Relaxed surfaces of MnCoSi4 (Cmce)

Miller indices refer to the conventional cell with roughly a = 9.9 Å, b = 7.8 Å, c = 7.8 Å. A slab's termination, or an adsorbate's site, needn't be the most stable one. Unless it was free, the lattice is the bulk crystal's, which may come from another functional.

A (110) slab (8 Co, 8 Mn and 32 Si atoms), relaxed in r2SCAN:
48
Lattice="6.2794 0 0 0 7.797 0 0 0 25.411" pbc="T T F"
Si 3.559 5.625 7.294
Si 0.464 4.306 7.353
Si 0.776 0.365 7.505
Si 3.977 2.122 7.621
Co 5.636 6.317 7.913
Mn 3.057 7.77 7.96
Mn 2.488 3.864 8.318
Co 6.216 2.398 8.522
Si 1.603 6.035 8.591
Si 4.772 4.192 8.777
Si 5.041 0.417 9.041
Si 2.045 1.739 9.137
Si 5.898 6.03 10.196
Si 2.918 7.424 10.248
Si 3.128 3.518 10.523
Si 0.039 1.761 10.696
Co 1.748 5.355 10.836
Mn 5.414 3.901 10.986
Mn 4.889 0.007 11.391
Co 2.286 1.454 11.532
Si 3.992 5.666 11.666
Si 0.892 7.421 11.818
Si 1.122 3.52 12.113
Si 4.4 2.138 12.184
Si 1.999 5.659 13.227
Si 5.277 4.277 13.298
Si 5.507 0.376 13.593
Si 2.406 2.131 13.745
Co 4.113 6.343 13.879
Mn 1.51 7.79 14.019
Mn 0.985 3.896 14.425
Co 4.651 2.443 14.575
Si 0.081 6.036 14.715
Si 3.27 4.279 14.888
Si 3.481 0.373 15.163
Si 0.501 1.767 15.214
Si 4.353 6.058 16.274
Si 1.358 7.38 16.37
Si 1.627 3.605 16.634
Si 4.796 1.762 16.82
Co 0.183 5.399 16.888
Mn 3.911 3.933 17.093
Mn 3.342 0.027 17.451
Co 0.763 1.48 17.498
Si 2.422 5.675 17.79
Si 5.622 7.432 17.906
Si 2.839 2.172 18.117
Si 5.934 3.491 18.058

A (101) slab (16 Co, 16 Mn and 64 Si atoms), relaxed in r2SCAN:
96
Lattice="7.715 0 0 0 12.6094 0 0 0 25.5481" pbc="T T F"
Si 5.575 3.596 7.307
Si 2.14 9.901 7.307
Si 3.472 0.566 7.424
Si 4.243 6.871 7.424
Si 7.36 0.875 7.548
Si 0.355 7.179 7.548
Si 2.116 4.046 7.743
Si 5.599 10.351 7.743
Co 6.222 5.714 7.928
Co 1.493 12.018 7.928
Mn 7.695 3.149 7.994
Mn 0.02 9.453 7.994
Mn 3.843 2.59 8.393
Mn 3.872 8.894 8.393
Co 5.362 0.019 8.617
Si 1.716 1.71 8.588
Co 2.353 6.323 8.617
Si 5.999 8.015 8.588
Si 4.129 4.889 8.809
Si 3.586 11.194 8.809
Si 0.37 5.165 9.08
Si 7.345 11.47 9.08
Si 5.96 2.139 9.237
Si 1.755 8.444 9.237
Si 5.983 5.993 10.219
Si 1.732 12.298 10.219
Si 0.328 3.03 10.302
Si 7.387 9.334 10.302
Si 4.17 3.234 10.599
Si 3.545 9.539 10.599
Si 5.97 0.147 10.812
Si 1.745 6.452 10.812
Co 2.349 1.834 10.862
Co 5.366 8.139 10.862
Mn 3.868 5.547 11.042
Mn 3.847 11.852 11.042
Mn 0.01 5.027 11.457
Mn 7.705 11.331 11.457
Co 6.217 2.44 11.619
Co 1.498 8.745 11.619
Si 2.116 4.108 11.696
Si 5.599 10.412 11.696
Si 0.322 1.03 11.877
Si 7.393 7.334 11.877
Si 4.175 1.254 12.166
Si 3.54 7.559 12.166
Si 5.61 4.574 12.274
Si 2.105 10.878 12.274
Si 2.105 2.102 13.274
Si 5.61 8.407 13.274
Si 3.54 5.422 13.382
Si 4.175 11.727 13.382
Si 7.393 5.646 13.671
Si 0.322 11.951 13.671
Si 5.599 2.568 13.852
Co 1.498 4.235 13.929
Si 2.116 8.873 13.852
Co 6.217 10.54 13.929
Mn 7.705 1.649 14.091
Mn 0.01 7.954 14.091
Mn 3.847 1.129 14.506
Mn 3.868 7.433 14.506
Si 5.97 0.224 14.737
Co 5.366 4.841 14.686
Si 1.745 6.529 14.737
Co 2.349 11.146 14.686
Si 3.545 3.441 14.949
Si 4.17 9.746 14.949
Si 7.387 3.646 15.246
Si 0.328 9.951 15.246
Si 1.732 0.682 15.329
Si 5.983 6.987 15.329
Si 1.755 4.537 16.311
Si 5.96 10.841 16.311
Si 7.345 1.511 16.469
Si 0.37 7.816 16.469
Si 3.586 1.786 16.739
Si 4.129 8.091 16.739
Co 5.362 0.352 16.931
Co 2.353 6.657 16.931
Si 5.999 4.966 16.961
Si 1.716 11.27 16.961
Mn 3.872 4.086 17.156
Mn 3.843 10.391 17.156
Co 1.493 0.962 17.62
Mn 0.02 3.527 17.554
Co 6.222 7.267 17.62
Mn 7.695 9.832 17.554
Si 5.599 2.63 17.805
Si 2.116 8.934 17.805
Si 0.355 5.801 18
Si 7.36 12.106 18
Si 4.243 6.11 18.124
Si 3.472 12.414 18.124
Si 2.14 3.08 18.241
Si 5.575 9.384 18.241

A (211) slab (24 Co, 24 Mn and 96 Si atoms), relaxed in r2SCAN:
144
Lattice="10.9688 0 0 -0.116 14.7819 0 0 0 24.35" pbc="T T F"
Co 10.901 5.645 7.329
Si 9.602 7.597 7.317
Si 1.125 7.694 7.327
Mn 5.441 2.573 7.387
Mn 10.891 2.645 7.395
Si 1.145 11.349 7.426
Si 6.413 0.472 7.485
Si 9.979 0.509 7.494
Si 1.672 4.169 7.536
Si 9.158 4.201 7.547
Si 4.061 11.362 7.453
Si 3.509 7.975 7.619
Si 7.168 7.975 7.609
Si 9.818 11.812 7.603
Si 6.352 11.683 7.658
Co 0.409 13.546 7.727
Si 1.47 0.927 7.775
Si 3.889 0.864 7.823
Si 4.065 4.489 7.751
Si 6.653 4.512 7.841
Mn 5.322 9.46 7.767
Co 4.791 13.51 7.773
Mn 10.736 9.566 7.854
Co 5.34 6.566 8.034
Co 8.21 0.29 9.028
Si 6.899 2.331 9.133
Si 9.405 2.36 9.133
Mn 8.089 11.989 9.12
Mn 2.591 12.065 9.077
Si 1.178 6.006 9.217
Si 9.609 5.966 9.218
Si 7.098 9.854 9.208
Si 3.598 9.872 9.266
Si 4.401 2.709 9.447
Si 6.382 13.582 9.354
Si 9.804 13.567 9.356
Si 0.906 2.715 9.476
Si 3.626 6.308 9.507
Si 7.088 6.32 9.482
Co 8.747 8.111 9.458
Co 1.956 8.178 9.494
Si 1.078 10.29 9.628
Mn 2.645 4.196 9.738
Mn 8.12 4.211 9.722
Si 9.558 10.263 9.671
Si 1.328 14.011 9.67
Si 3.806 13.984 9.711
Co 2.653 1.265 9.923
Co 5.372 9.671 10.772
Si 4.079 11.742 10.917
Si 6.913 0.622 11.033
Si 9.429 0.667 11.045
Mn 5.365 6.705 10.999
Mn 10.846 6.702 11.028
Si 6.583 11.736 10.952
Si 4.418 4.549 11.146
Si 0.895 4.562 11.187
Si 3.612 8.22 11.189
Si 7.127 8.191 11.188
Co 6.056 2.768 11.272
Co 10.222 2.82 11.311
Si 1.581 12.123 11.264
Si 9.036 12.141 11.294
Si 0.895 1.016 11.389
Si 4.412 1.004 11.359
Si 6.85 4.929 11.506
Si 9.354 4.952 11.525
Si 9.562 8.576 11.533
Mn 5.311 13.623 11.485
Mn 10.796 13.639 11.485
Si 1.096 8.597 11.561
Co 10.789 10.665 11.68
Co 2.661 4.325 12.67
Si 1.385 6.393 12.789
Si 3.888 6.414 12.817
Si 4.096 10.038 12.825
Si 6.6 10.061 12.844
Mn 2.654 1.351 12.865
Mn 8.139 1.366 12.865
Co 3.228 12.169 13.039
Si 1.586 13.973 12.961
Si 9.038 13.986 12.991
Si 4.414 2.849 13.056
Si 0.9 2.866 13.086
Co 7.394 12.222 13.078
Si 6.323 6.798 13.162
Si 9.838 6.77 13.161
Si 1.586 10.428 13.163
Si 9.032 10.44 13.204
Mn 2.604 8.288 13.322
Si 4.021 14.323 13.305
Si 6.537 14.368 13.317
Si 9.371 3.248 13.433
Si 6.867 3.253 13.398
Mn 8.085 8.284 13.351
Co 8.078 5.319 13.578
Co 10.797 13.724 14.427
Si 9.644 1.006 14.639
Mn 5.33 10.779 14.628
Mn 10.805 10.794 14.612
Si 1.153 0.979 14.68
Si 1.403 4.699 14.722
Si 3.892 4.727 14.679
Si 9.824 8.682 14.843
Co 0.525 6.812 14.856
Co 4.703 6.878 14.892
Si 6.362 8.669 14.868
Si 1.575 12.275 14.874
Si 9.049 12.28 14.903
Si 3.646 1.423 14.994
Si 7.068 1.408 14.996
Si 6.352 5.136 15.142
Si 9.852 5.118 15.084
Si 1.303 8.983 15.133
Si 3.841 9.024 15.132
Mn 5.361 3.001 15.23
Si 4.045 12.63 15.217
Si 6.551 12.658 15.217
Mn 10.859 2.925 15.273
Co 5.24 14.699 15.322
Co 8.11 8.423 16.316
Mn 2.714 5.423 16.496
Si 6.797 10.478 16.509
Si 9.561 14.126 16.527
Co 2.072 1.444 16.623
Co 8.659 1.479 16.577
Mn 8.128 5.53 16.583
Si 9.385 10.501 16.599
Si 1.011 14.062 16.575
Si 3.632 3.177 16.747
Si 7.098 3.306 16.692
Si 6.282 7.015 16.741
Si 9.941 7.014 16.731
Si 0.809 10.821 16.814
Si 4.292 10.789 16.803
Si 1.337 3.64 16.924
Si 9.389 3.628 16.897
Si 3.471 14.481 16.856
Si 7.037 14.518 16.865
Si 1.357 7.296 17.023
Si 3.848 7.393 17.033
Co 2.549 9.344 17.021
Mn 2.559 12.344 16.955
Mn 8.009 12.417 16.963

A (001) slab (8 Co, 8 Mn and 32 Si atoms), relaxed in r2SCAN with the first 21 atoms held:
48
Lattice="6.2794 0 0 -1.54 6.0876 0 0 0 28.8014" pbc="T T F"
Si 5.082 0.522 11.355
Si -0.74 5.055 11.355
Si 3.17 2.011 11.716
Si 1.172 3.566 11.716
Co 0.921 1.183 12.033
Si 4.452 3.634 13.106
Si 2.432 5.207 13.106
Mn 4.585 1.319 13.485
Mn 0.154 4.768 13.485
Si 2.308 0.88 13.864
Si 0.287 2.453 13.864
Co 3.819 4.905 14.937
Si 3.567 2.522 15.254
Si 1.57 4.077 15.254
Si 5.48 1.033 15.615
Si -0.343 5.565 15.615
Co 1.449 1.861 15.932
Si 4.678 3.924 17.004
Si 2.657 5.497 17.004
Mn 4.064 1.725 17.384
Mn 0.675 4.363 17.384
Co 3.829 4.919 7.351
Si 3.562 2.591 7.455
Si 1.638 4.089 7.455
Si 5.526 1.1 7.76
Si -0.288 5.627 7.76
Co 1.443 1.853 8.204
Si 4.702 3.951 9.204
Si 2.677 5.527 9.204
Mn 4.036 1.736 9.586
Mn 0.693 4.338 9.586
Si 2.071 0.572 9.948
Si 0.046 2.148 9.948
Co 3.301 4.24 11.052
Si 2.081 0.59 17.761
Si 0.062 2.162 17.761
Co 3.288 4.224 18.815
Si 5.086 0.531 19.171
Si -0.733 5.061 19.171
Si 3.173 2.01 19.517
Si 1.17 3.569 19.517
Co 0.922 1.184 19.804
Si 4.399 3.662 20.892
Si 2.471 5.163 20.892
Mn 4.576 1.365 21.254
Mn 0.2 4.771 21.254
Si 2.396 0.869 21.591
Si 0.255 2.536 21.591
